Relaxed structures from a DFT study of the reaction O-ZnEt* + H2O → O-Zn(OH)* + C2H6 (co-reactant's ligand exchange; following O-H* + ZnEt2 → O-ZnEt* + C2H6; the grafted Zn is bonded to two O of the surface) on amorphous InGaZnO4 with 6.9 OH per nm²

They can include metastable forms and reference structures, such as a clean host or a free molecule. Learned potentials proposed many of the starting structures, and made any amorphous part.

A slab (C2Ga12H20In12O56Zn13), relaxed in r2SCAN+rVV10 with the first 49 atoms held:
115
Lattice="10.829 0 0 0.3179 10.7511 0 0 0 27.5" pbc="T T F"
H 6.159 1.301 6.038
H 9.985 6.903 6
O 6.706 1.677 6.732
H 1.832 8.44 6.737
O 10.09 6.826 6.95
O 8.868 9.608 7.05
H 6.772 5.285 7.134
O 2.513 8.651 7.381
H 3.297 10.146 7.561
Zn 3.717 7.121 7.902
Zn 6.086 3.032 8.03
O 6.423 4.947 7.963
O 2.601 5.678 8.016
In 7.698 0.346 8.124
Zn 0.766 6.134 8.088
Ga 9.493 8.29 8.071
O 3.888 10.652 8.162
O 5.386 7.717 8.442
O 4.489 2.702 9.114
O 0.259 7.92 9.051
O 1.716 3.176 9.243
Zn 1.709 9.127 9.236
Ga 4.83 9.322 9.173
O 7.258 2.042 9.269
In 2.622 1.39 9.402
H 9.552 5.044 9.396
O 10.501 5.272 9.447
O 8.415 7.617 9.45
O 6.345 10.305 9.376
In 3.377 4.463 9.578
In 6.727 6.307 9.645
O 9.246 10.39 9.787
O 0.994 0.127 9.881
O 3.435 8.628 10.243
In 5.629 1.426 10.6
O 8.09 4.944 10.619
O 4.987 5.459 10.582
Ga 10.218 0.599 10.681
O 9.913 2.411 10.734
Zn 8.079 2.971 10.749
In 10.23 7.105 10.838
In 7.68 9.351 10.783
In 0.573 3.853 10.89
O 3.678 0.929 11.12
O 2.184 5.177 11.183
Zn 4.381 7.154 11.381
O 6.286 7.765 11.385
O 6.467 2.804 11.964
Zn 2.419 8.978 11.968
O 0.568 8.5 11.884
O 6.562 0.062 11.99
O 1.542 2.325 12.085
O 10.386 5.543 12.209
Zn 5.644 4.542 12.277
Ga 8.669 4.969 12.436
O 8.763 8.319 12.442
O 9.958 0.334 12.52
Ga 2.915 1.226 12.888
O 3.308 7.32 12.914
Ga 7.12 7.531 13.069
Ga 10.279 9.331 13.082
O 8.918 3.289 13.184
O 7.171 5.705 13.223
In 2.3 5.421 13.255
O 3.07 10.119 13.325
In 10.771 2.166 13.427
In 6.478 1.26 13.614
O 4.226 4.578 13.609
O 4.438 1.73 13.922
Zn 4.104 8.636 14.141
O 6.005 8.381 14.263
O 0.963 4.034 14.405
O 1.625 1.345 14.47
O 1.242 6.6 14.773
O 10.816 9.609 14.826
Ga 4.747 3.343 14.883
O 6.626 2.896 15.03
Ga 8.409 3.316 14.981
O 7.421 0.005 15.054
H 1.805 7.247 15.249
Zn 1.894 10.305 15.185
H 5.146 5.81 15.267
O 9.749 2.092 15.438
O 8.452 7.893 15.429
O 9.117 4.925 15.5
Ga 0.217 5.256 15.639
Ga 7.083 9.138 15.571
Zn 9.229 0.291 15.724
O 2.889 8.664 15.72
O 5.136 5.207 16.023
In 1.443 2.555 16.138
Zn 10.321 8.396 16.235
O 3.549 3.068 16.321
Ga 8.517 6.369 16.453
H 5.888 5.481 16.622
H 3.318 8.713 16.581
H 3.614 3.86 16.868
O 1.371 0.632 17.01
O 10.329 6.631 16.99
O 0.84 4.286 17.133
O 6.282 8.928 17.195
O 9.936 9.997 17.346
H 0.607 0.373 17.542
O 7.086 6.143 17.53
H 6.073 9.748 17.649
H 6.721 7.026 17.721
H 9.272 9.9 18.034
Zn 0.289 5.381 18.534
H 10.596 8.181 19.665
H 9.071 7.309 19.754
C 10.047 7.427 20.234
C 10.808 6.099 20.293
H 0.94 6.23 20.798
H 10.254 5.365 20.884
H 9.87 7.835 21.234

A slab (C2Ga12H20In12O56Zn13), relaxed in r2SCAN+rVV10 with the first 49 atoms held:
115
Lattice="10.829 0 0 0.3179 10.7511 0 0 0 27.5" pbc="T T F"
H 6.159 1.301 6.038
H 9.985 6.903 6
O 6.706 1.677 6.732
H 1.832 8.44 6.737
O 10.09 6.826 6.95
O 8.868 9.608 7.05
H 6.772 5.285 7.134
O 2.513 8.651 7.381
H 3.297 10.146 7.561
Zn 3.717 7.121 7.902
Zn 6.086 3.032 8.03
O 6.423 4.947 7.963
O 2.601 5.678 8.016
In 7.698 0.346 8.124
Zn 0.766 6.134 8.088
Ga 9.493 8.29 8.071
O 3.888 10.652 8.162
O 5.386 7.717 8.442
O 4.489 2.702 9.114
O 0.259 7.92 9.051
O 1.716 3.176 9.243
Zn 1.709 9.127 9.236
Ga 4.83 9.322 9.173
O 7.258 2.042 9.269
In 2.622 1.39 9.402
H 9.552 5.044 9.396
O 10.501 5.272 9.447
O 8.415 7.617 9.45
O 6.345 10.305 9.376
In 3.377 4.463 9.578
In 6.727 6.307 9.645
O 9.246 10.39 9.787
O 0.994 0.127 9.881
O 3.435 8.628 10.243
In 5.629 1.426 10.6
O 8.09 4.944 10.619
O 4.987 5.459 10.582
Ga 10.218 0.599 10.681
O 9.913 2.411 10.734
Zn 8.079 2.971 10.749
In 10.23 7.105 10.838
In 7.68 9.351 10.783
In 0.573 3.853 10.89
O 3.678 0.929 11.12
O 2.184 5.177 11.183
Zn 4.381 7.154 11.381
O 6.286 7.765 11.385
O 6.467 2.804 11.964
Zn 2.419 8.978 11.968
O 0.569 8.5 11.884
O 6.562 0.062 11.989
O 1.543 2.325 12.084
O 10.386 5.543 12.209
Zn 5.644 4.542 12.278
Ga 8.669 4.97 12.436
O 8.763 8.319 12.441
O 9.958 0.334 12.52
Ga 2.915 1.226 12.888
O 3.309 7.32 12.914
Ga 7.12 7.531 13.069
Ga 10.279 9.331 13.081
O 8.918 3.289 13.183
O 7.17 5.705 13.223
In 2.3 5.421 13.255
O 3.069 10.119 13.325
In 10.771 2.167 13.427
In 6.479 1.26 13.614
O 4.226 4.577 13.609
O 4.439 1.731 13.92
Zn 4.105 8.636 14.141
O 6.005 8.383 14.263
O 0.964 4.034 14.404
O 1.626 1.345 14.47
O 1.244 6.599 14.772
O 10.815 9.608 14.825
Ga 4.747 3.342 14.884
O 6.626 2.896 15.03
Ga 8.409 3.315 14.98
O 7.423 0.005 15.052
H 1.806 7.249 15.247
Zn 1.892 10.304 15.183
H 5.141 5.808 15.268
O 9.749 2.092 15.437
O 8.451 7.892 15.427
O 9.117 4.924 15.498
Ga 0.218 5.256 15.638
Ga 7.085 9.139 15.571
Zn 9.23 0.291 15.722
O 2.887 8.662 15.719
O 5.132 5.206 16.025
In 1.442 2.553 16.139
Zn 10.32 8.395 16.235
O 3.548 3.065 16.322
Ga 8.516 6.368 16.45
H 5.886 5.48 16.622
H 3.312 8.709 16.582
H 3.614 3.856 16.871
O 1.368 0.629 17.009
O 10.328 6.63 16.988
O 0.841 4.285 17.133
O 6.291 8.93 17.199
O 9.933 9.996 17.345
H 0.605 0.37 17.543
O 7.086 6.141 17.527
H 6.067 9.751 17.644
H 6.721 7.023 17.722
H 9.266 9.899 18.031
Zn 0.28 5.374 18.534
H 9.02 7.262 19.733
H 10.527 8.167 19.656
C 9.989 7.403 20.221
C 10.778 6.092 20.29
H 0.905 6.245 20.799
H 10.237 5.349 20.882
H 9.793 7.809 21.219

A slab (C2Ga12H20In12O56Zn13), relaxed in r2SCAN+rVV10 with the first 49 atoms held:
115
Lattice="10.829 0 0 0.3179 10.7511 0 0 0 27.5" pbc="T T F"
H 6.159 1.301 6.038
H 9.985 6.903 6
O 6.706 1.677 6.732
H 1.832 8.44 6.737
O 10.09 6.826 6.95
O 8.868 9.608 7.05
H 6.772 5.285 7.134
O 2.513 8.651 7.381
H 3.297 10.146 7.561
Zn 3.717 7.121 7.902
Zn 6.086 3.032 8.03
O 6.423 4.947 7.963
O 2.601 5.678 8.016
In 7.698 0.346 8.124
Zn 0.766 6.134 8.088
Ga 9.493 8.29 8.071
O 3.888 10.652 8.162
O 5.386 7.717 8.442
O 4.489 2.702 9.114
O 0.259 7.92 9.051
O 1.716 3.176 9.243
Zn 1.709 9.127 9.236
Ga 4.83 9.322 9.173
O 7.258 2.042 9.269
In 2.622 1.39 9.402
H 9.552 5.044 9.396
O 10.501 5.272 9.447
O 8.415 7.617 9.45
O 6.345 10.305 9.376
In 3.377 4.463 9.578
In 6.727 6.307 9.645
O 9.246 10.39 9.787
O 0.994 0.127 9.881
O 3.435 8.628 10.243
In 5.629 1.426 10.6
O 8.09 4.944 10.619
O 4.987 5.459 10.582
Ga 10.218 0.599 10.681
O 9.913 2.411 10.734
Zn 8.079 2.971 10.749
In 10.23 7.105 10.838
In 7.68 9.351 10.783
In 0.573 3.853 10.89
O 3.678 0.929 11.12
O 2.184 5.177 11.183
Zn 4.381 7.154 11.381
O 6.286 7.765 11.385
O 6.467 2.804 11.964
Zn 2.419 8.978 11.968
O 0.569 8.501 11.883
O 6.562 0.062 11.99
O 1.543 2.324 12.083
O 10.385 5.543 12.209
Zn 5.642 4.541 12.276
Ga 8.669 4.97 12.436
O 8.762 8.319 12.442
O 9.957 0.334 12.52
Ga 2.915 1.226 12.888
O 3.308 7.319 12.914
Ga 7.119 7.531 13.069
Ga 10.279 9.331 13.082
O 8.918 3.289 13.184
O 7.171 5.705 13.224
In 2.3 5.421 13.254
O 3.071 10.118 13.325
In 10.771 2.167 13.425
In 6.478 1.26 13.614
O 4.226 4.578 13.609
O 4.438 1.732 13.922
Zn 4.105 8.635 14.142
O 6.006 8.381 14.263
O 0.964 4.033 14.403
O 1.625 1.345 14.468
O 1.242 6.599 14.772
O 10.816 9.608 14.825
Ga 4.748 3.344 14.885
O 6.626 2.895 15.03
Ga 8.409 3.315 14.98
O 7.42 0.004 15.056
H 1.804 7.247 15.248
Zn 1.894 10.304 15.182
H 5.146 5.805 15.265
O 9.749 2.092 15.437
O 8.452 7.894 15.434
O 9.117 4.925 15.498
Ga 0.217 5.254 15.637
Ga 7.082 9.138 15.573
Zn 9.228 0.291 15.72
O 2.888 8.662 15.72
O 5.135 5.202 16.022
In 1.443 2.552 16.138
Zn 10.322 8.397 16.237
O 3.548 3.065 16.321
Ga 8.518 6.369 16.454
H 5.888 5.474 16.62
H 3.315 8.712 16.581
H 3.612 3.855 16.872
O 1.371 0.628 17.009
O 10.33 6.631 16.99
O 0.842 4.285 17.131
O 6.279 8.925 17.196
O 9.943 10.001 17.345
H 0.602 0.368 17.533
O 7.085 6.137 17.526
H 6.064 9.744 17.649
H 6.716 7.019 17.718
H 9.285 9.907 18.04
Zn 0.307 5.391 18.531
H 10.696 8.208 19.629
H 9.15 7.381 19.76
C 10.137 7.479 20.22
C 10.862 6.131 20.287
H 1.002 6.24 20.782
H 10.293 5.418 20.891
H 9.992 7.909 21.216

A slab (C2Ga12H20In12O56Zn13), relaxed in r2SCAN+rVV10 with the first 49 atoms held:
115
Lattice="10.829 0 0 0.3179 10.7511 0 0 0 27.5" pbc="T T F"
H 6.159 1.301 6.038
H 9.985 6.903 6
O 6.706 1.677 6.732
H 1.832 8.44 6.737
O 10.09 6.826 6.95
O 8.868 9.608 7.05
H 6.772 5.285 7.134
O 2.513 8.651 7.381
H 3.297 10.146 7.561
Zn 3.717 7.121 7.902
Zn 6.086 3.032 8.03
O 6.423 4.947 7.963
O 2.601 5.678 8.016
In 7.698 0.346 8.124
Zn 0.766 6.134 8.088
Ga 9.493 8.29 8.071
O 3.888 10.652 8.162
O 5.386 7.717 8.442
O 4.489 2.702 9.114
O 0.259 7.92 9.051
O 1.716 3.176 9.243
Zn 1.709 9.127 9.236
Ga 4.83 9.322 9.173
O 7.258 2.042 9.269
In 2.622 1.39 9.402
H 9.552 5.044 9.396
O 10.501 5.272 9.447
O 8.415 7.617 9.45
O 6.345 10.305 9.376
In 3.377 4.463 9.578
In 6.727 6.307 9.645
O 9.246 10.39 9.787
O 0.994 0.127 9.881
O 3.435 8.628 10.243
In 5.629 1.426 10.6
O 8.09 4.944 10.619
O 4.987 5.459 10.582
Ga 10.218 0.599 10.681
O 9.913 2.411 10.734
Zn 8.079 2.971 10.749
In 10.23 7.105 10.838
In 7.68 9.351 10.783
In 0.573 3.853 10.89
O 3.678 0.929 11.12
O 2.184 5.177 11.183
Zn 4.381 7.154 11.381
O 6.286 7.765 11.385
O 6.467 2.804 11.964
Zn 2.419 8.978 11.968
O 0.559 8.509 11.889
O 6.588 0.075 11.972
O 1.528 2.317 12.102
O 10.393 5.542 12.204
Zn 5.665 4.566 12.301
Ga 8.673 4.983 12.435
O 9.962 0.339 12.528
O 8.758 8.317 12.482
Ga 2.893 1.199 12.865
O 3.313 7.332 12.91
Ga 7.092 7.543 13.067
Ga 10.279 9.337 13.104
O 8.902 3.302 13.185
O 7.17 5.718 13.206
In 2.315 5.448 13.26
O 3.027 10.12 13.332
In 10.752 2.178 13.451
In 6.547 1.263 13.6
O 4.249 4.599 13.668
O 4.457 1.651 13.858
O 6.016 8.448 14.216
Zn 4.101 8.623 14.173
O 0.985 4.068 14.401
O 1.609 1.363 14.509
O 1.231 6.637 14.744
Ga 4.721 3.238 14.778
O 10.789 9.613 14.862
O 6.599 2.949 15.007
Ga 8.391 3.395 14.989
O 7.428 0.02 15.062
H 1.771 7.279 15.248
Zn 1.897 10.308 15.165
O 9.713 2.146 15.438
O 9.1 5.04 15.412
Ga 0.184 5.316 15.614
Ga 6.916 9.232 15.642
Zn 9.213 0.337 15.736
O 2.899 8.713 15.748
O 8.291 8.014 15.848
In 1.527 2.678 16.109
O 3.665 3.154 16.309
Zn 10.232 8.478 16.35
H 3.473 8.826 16.519
Ga 8.488 6.35 16.588
H 4.017 2.477 16.93
O 5.667 9.305 16.945
O 10.34 6.67 16.99
O 1.549 0.776 17.113
O 0.781 4.323 17.105
H 5.423 10.196 17.238
O 10.086 10.159 17.391
H 0.751 0.503 17.591
H 3.08 0.76 17.763
O 7.32 5.67 17.75
O 4.049 0.961 17.899
H 6.647 6.309 18.003
H 9.477 10.136 18.134
Zn 0.408 5.497 18.503
H 4.171 1.064 18.847
H 10.832 8.334 19.56
H 9.341 7.456 19.878
C 10.366 7.606 20.229
C 0.318 6.289 20.258
H 1.333 6.453 20.631
H 10.68 5.582 20.95
H 10.306 8.066 21.221

A slab (Ga12H14In12O56Zn13), relaxed in r2SCAN+rVV10 with the first 49 atoms held:
107
Lattice="10.829 0 0 0.3179 10.7511 0 0 0 27.5" pbc="T T F"
H 6.159 1.301 6.038
H 9.985 6.903 6
O 6.706 1.677 6.732
H 1.832 8.44 6.737
O 10.09 6.826 6.95
O 8.868 9.608 7.05
H 6.772 5.285 7.134
O 2.513 8.651 7.381
H 3.297 10.146 7.561
Zn 3.717 7.121 7.902
Zn 6.086 3.032 8.03
O 6.423 4.947 7.963
O 2.601 5.678 8.016
In 7.698 0.346 8.124
Zn 0.766 6.134 8.088
Ga 9.493 8.29 8.071
O 3.888 10.652 8.162
O 5.386 7.717 8.442
O 4.489 2.702 9.114
O 0.259 7.92 9.051
O 1.716 3.176 9.243
Zn 1.709 9.127 9.236
Ga 4.83 9.322 9.173
O 7.258 2.042 9.269
In 2.622 1.39 9.402
H 9.552 5.044 9.396
O 10.501 5.272 9.447
O 8.415 7.617 9.45
O 6.345 10.305 9.376
In 3.377 4.463 9.578
In 6.727 6.307 9.645
O 9.246 10.39 9.787
O 0.994 0.127 9.881
O 3.435 8.628 10.243
In 5.629 1.426 10.6
O 8.09 4.944 10.619
O 4.987 5.459 10.582
Ga 10.218 0.599 10.681
O 9.913 2.411 10.734
Zn 8.079 2.971 10.749
In 10.23 7.105 10.838
In 7.68 9.351 10.783
In 0.573 3.853 10.89
O 3.678 0.929 11.12
O 2.184 5.177 11.183
Zn 4.381 7.154 11.381
O 6.286 7.765 11.385
O 6.467 2.804 11.964
Zn 2.419 8.978 11.968
O 0.564 8.503 11.886
O 6.581 0.073 11.974
O 1.531 2.312 12.084
O 10.393 5.541 12.207
Zn 5.673 4.574 12.29
Ga 8.675 4.979 12.434
O 9.965 0.339 12.526
O 8.764 8.324 12.453
Ga 2.891 1.195 12.868
O 3.306 7.325 12.911
Ga 7.111 7.547 13.077
Ga 10.283 9.335 13.095
O 8.906 3.291 13.177
O 7.179 5.72 13.212
In 2.308 5.444 13.259
O 3.028 10.115 13.336
In 10.768 2.174 13.44
In 6.537 1.259 13.598
O 4.257 4.61 13.654
O 4.451 1.653 13.877
O 6.005 8.476 14.203
Zn 4.093 8.627 14.163
O 0.971 4.059 14.391
O 1.648 1.381 14.49
Ga 4.723 3.244 14.761
O 1.205 6.637 14.755
O 10.805 9.619 14.846
O 6.596 2.946 15.008
Ga 8.392 3.354 14.974
O 7.438 0.038 15.065
H 1.76 7.28 15.246
Zn 1.886 10.332 15.209
O 9.731 2.13 15.435
O 9.105 4.978 15.442
O 8.392 7.928 15.493
Ga 0.183 5.289 15.607
Ga 7.029 9.187 15.573
Zn 9.241 0.324 15.746
O 2.883 8.689 15.734
In 1.479 2.624 16.137
O 3.623 3.196 16.275
Zn 10.25 8.421 16.265
Ga 8.43 6.362 16.461
H 3.353 8.751 16.574
H 3.758 3.918 16.898
O 1.403 0.708 17.011
O 10.269 6.644 17.009
O 0.844 4.346 17.101
O 6.058 9.051 17.099
O 9.941 10.037 17.367
O 7.054 5.981 17.522
H 0.684 0.466 17.607
H 5.963 9.878 17.579
H 6.564 6.792 17.711
H 9.289 9.987 18.07
Zn 0.276 5.491 18.468
O 0.327 5.806 20.219
H 10.608 6.553 20.469

A slab (Ga12H14In12O56Zn13), relaxed in r2SCAN+rVV10 with the first 49 atoms held:
107
Lattice="10.829 0 0 0.3179 10.7511 0 0 0 27.5" pbc="T T F"
H 6.159 1.301 6.038
H 9.985 6.903 6
O 6.706 1.677 6.732
H 1.832 8.44 6.737
O 10.09 6.826 6.95
O 8.868 9.608 7.05
H 6.772 5.285 7.134
O 2.513 8.651 7.381
H 3.297 10.146 7.561
Zn 3.717 7.121 7.902
Zn 6.086 3.032 8.03
O 6.423 4.947 7.963
O 2.601 5.678 8.016
In 7.698 0.346 8.124
Zn 0.766 6.134 8.088
Ga 9.493 8.29 8.071
O 3.888 10.652 8.162
O 5.386 7.717 8.442
O 4.489 2.702 9.114
O 0.259 7.92 9.051
O 1.716 3.176 9.243
Zn 1.709 9.127 9.236
Ga 4.83 9.322 9.173
O 7.258 2.042 9.269
In 2.622 1.39 9.402
H 9.552 5.044 9.396
O 10.501 5.272 9.447
O 8.415 7.617 9.45
O 6.345 10.305 9.376
In 3.377 4.463 9.578
In 6.727 6.307 9.645
O 9.246 10.39 9.787
O 0.994 0.127 9.881
O 3.435 8.628 10.243
In 5.629 1.426 10.6
O 8.09 4.944 10.619
O 4.987 5.459 10.582
Ga 10.218 0.599 10.681
O 9.913 2.411 10.734
Zn 8.079 2.971 10.749
In 10.23 7.105 10.838
In 7.68 9.351 10.783
In 0.573 3.853 10.89
O 3.678 0.929 11.12
O 2.184 5.177 11.183
Zn 4.381 7.154 11.381
O 6.286 7.765 11.385
O 6.467 2.804 11.964
Zn 2.419 8.978 11.968
O 0.556 8.507 11.892
O 6.584 0.075 11.972
O 1.534 2.321 12.091
O 10.394 5.539 12.204
Zn 5.674 4.571 12.29
Ga 8.678 4.979 12.438
O 9.966 0.338 12.53
O 8.755 8.316 12.484
Ga 2.891 1.192 12.87
O 3.313 7.33 12.909
Ga 7.091 7.537 13.065
Ga 10.278 9.336 13.109
O 8.902 3.289 13.183
O 7.175 5.713 13.207
In 2.326 5.444 13.26
O 3.03 10.116 13.33
In 10.761 2.179 13.437
In 6.554 1.269 13.596
O 4.268 4.61 13.659
O 4.456 1.65 13.879
O 6.008 8.433 14.217
Zn 4.092 8.635 14.175
O 0.981 4.065 14.405
O 1.626 1.362 14.483
Ga 4.725 3.239 14.765
O 1.265 6.635 14.762
O 10.768 9.596 14.873
O 7.459 0.013 15.027
O 6.605 2.957 15.013
Ga 8.402 3.399 14.989
Zn 1.876 10.317 15.22
H 1.797 7.291 15.261
O 9.118 5.052 15.379
O 9.732 2.157 15.453
Ga 0.21 5.324 15.603
Ga 6.923 9.238 15.613
Zn 9.231 0.341 15.74
O 2.888 8.699 15.744
O 8.252 7.975 15.853
In 1.455 2.61 16.124
O 3.606 3.191 16.269
Zn 10.194 8.462 16.356
H 3.438 8.839 16.528
Ga 8.464 6.321 16.597
H 3.72 3.931 16.876
O 5.633 9.493 16.86
O 1.396 0.708 17.024
O 10.325 6.648 17.001
O 0.838 4.33 17.115
H 5.594 10.404 17.166
O 9.977 10.121 17.404
H 0.637 0.458 17.569
O 7.415 5.554 17.813
H 9.327 10.083 18.112
Zn 10.711 5.212 18.419
H 7.875 5.549 18.668
O 9.659 5.544 19.829
H 9.725 4.904 20.541

A slab (Ga12H14In12O56Zn13), relaxed in r2SCAN+rVV10 with the first 49 atoms held:
107
Lattice="10.829 0 0 0.3179 10.7511 0 0 0 27.5" pbc="T T F"
H 6.159 1.301 6.038
H 9.985 6.903 6
O 6.706 1.677 6.732
H 1.832 8.44 6.737
O 10.09 6.826 6.95
O 8.868 9.608 7.05
H 6.772 5.285 7.134
O 2.513 8.651 7.381
H 3.297 10.146 7.561
Zn 3.717 7.121 7.902
Zn 6.086 3.032 8.03
O 6.423 4.947 7.963
O 2.601 5.678 8.016
In 7.698 0.346 8.124
Zn 0.766 6.134 8.088
Ga 9.493 8.29 8.071
O 3.888 10.652 8.162
O 5.386 7.717 8.442
O 4.489 2.702 9.114
O 0.259 7.92 9.051
O 1.716 3.176 9.243
Zn 1.709 9.127 9.236
Ga 4.83 9.322 9.173
O 7.258 2.042 9.269
In 2.622 1.39 9.402
H 9.552 5.044 9.396
O 10.501 5.272 9.447
O 8.415 7.617 9.45
O 6.345 10.305 9.376
In 3.377 4.463 9.578
In 6.727 6.307 9.645
O 9.246 10.39 9.787
O 0.994 0.127 9.881
O 3.435 8.628 10.243
In 5.629 1.426 10.6
O 8.09 4.944 10.619
O 4.987 5.459 10.582
Ga 10.218 0.599 10.681
O 9.913 2.411 10.734
Zn 8.079 2.971 10.749
In 10.23 7.105 10.838
In 7.68 9.351 10.783
In 0.573 3.853 10.89
O 3.678 0.929 11.12
O 2.184 5.177 11.183
Zn 4.381 7.154 11.381
O 6.286 7.765 11.385
O 6.467 2.804 11.964
Zn 2.419 8.978 11.968
O 0.572 8.559 11.765
O 6.564 0.067 11.97
O 1.469 2.343 12.181
Zn 5.753 4.578 12.217
O 10.421 5.578 12.213
Ga 8.7 5.038 12.405
O 8.789 8.332 12.426
O 9.931 0.361 12.525
Ga 2.813 1.172 12.837
O 3.245 7.312 12.899
Ga 10.331 9.351 13.037
Ga 7.157 7.567 13.127
O 7.213 5.726 13.238
O 8.953 3.433 13.271
In 2.39 5.397 13.278
O 3.017 10.112 13.331
In 10.679 2.139 13.546
O 4.33 4.614 13.535
In 6.357 1.047 13.687
O 4.302 1.624 13.923
Zn 4.087 8.589 14.133
O 5.986 8.583 14.105
O 1.008 4.183 14.441
O 1.509 1.302 14.54
Ga 4.7 3.26 14.656
O 11.075 9.324 14.68
Ga 8.185 3.35 14.931
O 6.465 2.785 14.953
Zn 1.939 10.2 15.221
O 7.562 10.709 15.239
O 8.206 7.7 15.313
O 9.498 2.065 15.442
O 2.402 6.057 15.564
Ga 6.925 9.037 15.654
H 2.596 6.997 15.794
O 3.124 8.696 15.826
Ga 0.734 5.295 15.923
Zn 10.121 8.396 15.968
In 1.805 2.499 16.146
O 3.666 3.559 16.198
H 3.426 4.512 16.186
O 8.453 4.498 16.316
Zn 8.6 0.62 16.463
Ga 8.51 6.3 16.507
O 10.377 6.549 16.464
H 3.78 8.878 16.519
O 1.763 0.617 17.018
O 5.867 8.932 17.109
Zn 9.726 3.198 17.227
O 0.66 3.889 17.182
O 9.562 9.722 17.239
H 6.223 8.222 17.666
H 2.021 0.379 17.912
O 8.616 1.881 18.043
O 7.669 6.865 18.016
H 9.19 9.465 18.086
H 7.764 2.222 18.326
H 7.539 6.167 18.662

A slab (Ga12H14In12O56Zn13), relaxed in r2SCAN+rVV10 with the first 49 atoms held:
107
Lattice="10.829 0 0 0.3179 10.7511 0 0 0 27.5" pbc="T T F"
H 6.159 1.301 6.038
H 9.985 6.903 6
O 6.706 1.677 6.732
H 1.832 8.44 6.737
O 10.09 6.826 6.95
O 8.868 9.608 7.05
H 6.772 5.285 7.134
O 2.513 8.651 7.381
H 3.297 10.146 7.561
Zn 3.717 7.121 7.902
Zn 6.086 3.032 8.03
O 6.423 4.947 7.963
O 2.601 5.678 8.016
In 7.698 0.346 8.124
Zn 0.766 6.134 8.088
Ga 9.493 8.29 8.071
O 3.888 10.652 8.162
O 5.386 7.717 8.442
O 4.489 2.702 9.114
O 0.259 7.92 9.051
O 1.716 3.176 9.243
Zn 1.709 9.127 9.236
Ga 4.83 9.322 9.173
O 7.258 2.042 9.269
In 2.622 1.39 9.402
H 9.552 5.044 9.396
O 10.501 5.272 9.447
O 8.415 7.617 9.45
O 6.345 10.305 9.376
In 3.377 4.463 9.578
In 6.727 6.307 9.645
O 9.246 10.39 9.787
O 0.994 0.127 9.881
O 3.435 8.628 10.243
In 5.629 1.426 10.6
O 8.09 4.944 10.619
O 4.987 5.459 10.582
Ga 10.218 0.599 10.681
O 9.913 2.411 10.734
Zn 8.079 2.971 10.749
In 10.23 7.105 10.838
In 7.68 9.351 10.783
In 0.573 3.853 10.89
O 3.678 0.929 11.12
O 2.184 5.177 11.183
Zn 4.381 7.154 11.381
O 6.286 7.765 11.385
O 6.467 2.804 11.964
Zn 2.419 8.978 11.968
O 0.587 8.461 11.908
O 6.611 0.091 11.981
O 1.527 2.301 12.073
O 10.373 5.493 12.198
Zn 5.695 4.588 12.292
O 8.792 8.316 12.393
O 9.983 0.306 12.523
Ga 8.677 4.894 12.523
Ga 2.906 1.2 12.868
O 3.319 7.326 12.92
Ga 7.144 7.564 13.063
Ga 10.295 9.306 13.094
In 2.366 5.446 13.24
O 7.179 5.736 13.225
O 8.833 3.165 13.269
O 3.038 10.11 13.333
In 10.742 2.16 13.401
In 6.621 1.351 13.568
O 4.288 4.616 13.662
O 4.474 1.649 13.873
Zn 4.114 8.642 14.145
O 6.014 8.542 14.152
O 1.075 4.08 14.339
O 1.634 1.354 14.456
Ga 4.725 3.236 14.769
O 1.214 6.715 14.782
O 10.822 9.569 14.856
O 7.519 0.129 15.049
O 6.591 2.979 15.02
O 9.2 5.056 15.03
Ga 8.425 3.315 15.212
O 8.407 7.988 15.179
Zn 1.894 10.3 15.166
H 1.803 7.313 15.296
O 9.875 2.123 15.48
Ga 0.235 5.306 15.472
Ga 7.079 9.282 15.461
Zn 9.337 0.312 15.746
O 2.912 8.674 15.733
Ga 8.284 6.359 15.976
In 1.426 2.581 16.089
Zn 10.19 8.329 16.234
O 3.568 3.213 16.261
H 3.355 8.755 16.584
H 3.639 4.004 16.805
O 6.791 5.936 16.891
O 1.43 0.667 17.003
O 0.709 4.296 17.045
O 9.936 6.54 16.978
O 6.3 8.999 17.079
H 6.356 6.755 17.168
O 8.299 3.658 17.273
O 9.887 9.932 17.346
H 7.482 4.162 17.428
H 0.716 0.415 17.6
H 6.106 9.804 17.565
Zn 9.827 4.666 17.696
H 9.17 9.877 17.983
